Relaxed surfaces of RuNi2ZnGa2 (Cmmm)

Miller indices refer to the conventional cell with roughly a = 4.0 Å, b = 11.9 Å, c = 3.1 Å. A slab's termination, or an adsorbate's site, needn't be the most stable one. Unless it was free, the lattice is the bulk crystal's, which may come from another functional.

A (010) slab (4 Ga, 4 Ni, 2 Ru and 2 Zn atoms), relaxed in RPBE:
12
Lattice="3.2145 0 0 0 4.0788 0 0 0 24.727" pbc="T T F"
Ga 1.607 2.039 7.229
Ni 0 0 7.398
Ru 0 2.039 9.336
Zn 1.607 0 9.371
Ga 1.607 2.039 11.332
Ni 0 0 11.452
Ni 0 2.039 13.275
Ga 1.607 0 13.395
Ru 0 0 15.391
Zn 1.607 2.039 15.356
Ni 0 2.039 17.329
Ga 1.607 0 17.498

A (010) slab with H added as an adsorbate (8 Ga, 1 H, 8 Ni, 4 Ru and 4 Zn atoms), relaxed in RPBE with the first 16 atoms held:
25
Lattice="3.2145 4.0788 0 -3.2145 4.0788 0 0 0 24.727" pbc="T T F"
Ga -1.607 2.039 5.979
Ga 1.607 2.039 5.979
Ni 0 0 6.148
Ni 0 4.079 6.148
Ru 0 2.039 8.086
Zn -1.607 4.079 8.121
Zn 1.607 4.079 8.121
Ru 0 6.118 8.086
Ga -1.607 2.039 10.082
Ga 1.607 2.039 10.082
Ni 0 0 10.202
Ni 0 4.079 10.202
Ni 0 2.039 12.025
Ni 0 6.118 12.025
Ga -1.607 4.079 12.145
Ga 1.607 4.079 12.145
Zn -1.607 2.04 14.049
Ru 0 0.001 14.14
Ru 0 4.079 14.14
Zn 1.607 2.04 14.215
Ni -0.309 2.041 16.188
Ga 1.607 3.894 16.229
Ga -1.607 4.267 16.228
Ni 0.309 6.12 16.188
H 1.607 6.109 17.269

A (010) slab with H added as an adsorbate (8 Ga, 1 H, 8 Ni, 4 Ru and 4 Zn atoms), relaxed in RPBE with the first 16 atoms held:
25
Lattice="3.2145 4.0788 0 -3.2145 4.0788 0 0 0 24.727" pbc="T T F"
Ga -1.607 2.039 5.979
Ga 1.607 2.039 5.979
Ni 0 0 6.148
Ni 0 4.079 6.148
Ru 0 2.039 8.086
Zn -1.607 4.079 8.121
Zn 1.607 4.079 8.121
Ru 0 6.118 8.086
Ga -1.607 2.039 10.082
Ga 1.607 2.039 10.082
Ni 0 0 10.202
Ni 0 4.079 10.202
Ni 0 2.039 12.025
Ni 0 6.118 12.025
Ga -1.607 4.079 12.145
Ga 1.607 4.079 12.145
Zn -1.535 2.039 14.124
Zn 1.535 2.039 14.124
Ru 0 4.126 14.137
Ru 0 8.11 14.137
Ni 0 6.118 16.008
Ni 0 2.039 16.241
Ga -1.607 4.079 16.247
Ga 1.607 4.079 16.247
H 0 2.039 17.739

A (010) slab with CH3 added as an adsorbate (1 C, 8 Ga, 3 H, 8 Ni, 4 Ru and 4 Zn atoms), relaxed in RPBE with the first 16 atoms held:
28
Lattice="3.2145 4.0788 0 -3.2145 4.0788 0 0 0 24.727" pbc="T T F"
Ga -1.607 2.039 5.979
Ga 1.607 2.039 5.979
Ni 0 0 6.148
Ni 0 4.079 6.148
Ru 0 2.039 8.086
Zn -1.607 4.079 8.121
Zn 1.607 4.079 8.121
Ru 0 6.118 8.086
Ga -1.607 2.039 10.082
Ga 1.607 2.039 10.082
Ni 0 0 10.202
Ni 0 4.079 10.202
Ni 0 2.039 12.025
Ni 0 6.118 12.025
Ga -1.607 4.079 12.145
Ga 1.607 4.079 12.145
Zn -1.484 2.04 14.14
Ru -0.002 4.162 14.129
Ru -0.002 8.075 14.129
Zn 1.47 2.039 14.192
Ni 0.042 6.117 16.007
Ga 1.595 4.032 16.21
Ga -1.62 4.122 16.209
Ni -0.168 2.038 16.476
C -0.267 2.049 18.472
H -1.302 1.991 18.832
H 0.29 1.188 18.864
H 0.187 2.971 18.859

A (010) slab with CH3 added as an adsorbate (1 C, 8 Ga, 3 H, 8 Ni, 4 Ru and 4 Zn atoms), relaxed in RPBE with the first 16 atoms held:
28
Lattice="3.2145 4.0788 0 -3.2145 4.0788 0 0 0 24.727" pbc="T T F"
Ga -1.607 2.039 5.979
Ga 1.607 2.039 5.979
Ni 0 0 6.148
Ni 0 4.079 6.148
Ru 0 2.039 8.086
Zn -1.607 4.079 8.121
Zn 1.607 4.079 8.121
Ru 0 6.118 8.086
Ga -1.607 2.039 10.082
Ga 1.607 2.039 10.082
Ni 0 0 10.202
Ni 0 4.079 10.202
Ni 0 2.039 12.025
Ni 0 6.118 12.025
Ga -1.607 4.079 12.145
Ga 1.607 4.079 12.145
Zn 1.607 2.058 14.036
Zn 1.607 6.098 14.042
Ru -3.173 4.078 14.2
Ru -0.041 4.078 14.2
Ni 0.006 2.04 15.945
Ni -0.006 6.119 15.945
Ga 1.607 4.076 16.164
Ga -1.607 4.078 16.412
C -1.607 4.083 18.458
H -1.607 3.048 18.829
H -2.503 4.596 18.832
H -0.711 4.596 18.832

A (010) slab with CH3 added as an adsorbate (1 C, 8 Ga, 3 H, 8 Ni, 4 Ru and 4 Zn atoms), relaxed in RPBE with the first 16 atoms held:
28
Lattice="3.2145 4.0788 0 -3.2145 4.0788 0 0 0 24.727" pbc="T T F"
Ga -1.607 2.039 5.979
Ga 1.607 2.039 5.979
Ni 0 0 6.148
Ni 0 4.079 6.148
Ru 0 2.039 8.086
Zn -1.607 4.079 8.121
Zn 1.607 4.079 8.121
Ru 0 6.118 8.086
Ga -1.607 2.039 10.082
Ga 1.607 2.039 10.082
Ni 0 0 10.202
Ni 0 4.079 10.202
Ni 0 2.039 12.025
Ni 0 6.118 12.025
Ga -1.607 4.079 12.145
Ga 1.607 4.079 12.145
Zn -1.563 2.02 14.091
Zn 1.547 2.044 14.105
Ru -0.023 4.093 14.139
Ru -3.178 4.05 14.183
Ni -0.034 6.038 15.959
Ga 1.591 3.986 16.134
Ni -0.08 1.911 16.198
Ga -1.582 4.021 16.309
H -0.293 2.115 18.037
C -1.041 2.972 18.051
H -1.925 2.575 18.565
H -0.562 3.741 18.671

A (010) slab (8 Ga, 8 Ni, 4 Ru and 4 Zn atoms), relaxed in RPBE with the first 16 atoms held:
24
Lattice="3.2145 4.0788 0 -3.2145 4.0788 0 0 0 24.727" pbc="T T F"
Ga -1.607 2.039 5.979
Ga 1.607 2.039 5.979
Ni 0 0 6.148
Ni 0 4.079 6.148
Ru 0 2.039 8.086
Zn -1.607 4.079 8.121
Zn 1.607 4.079 8.121
Ru 0 6.118 8.086
Ga -1.607 2.039 10.082
Ga 1.607 2.039 10.082
Ni 0 0 10.202
Ni 0 4.079 10.202
Ni 0 2.039 12.025
Ni 0 6.118 12.025
Ga -1.607 4.079 12.145
Ga 1.607 4.079 12.145
Zn -1.607 2.039 14.103
Zn 1.606 2.039 14.111
Ru 0 4.08 14.145
Ru 3.214 4.078 14.145
Ni -0.012 2.039 16.082
Ni 0.01 6.118 16.081
Ga -1.608 4.085 16.249
Ga 1.607 4.072 16.249
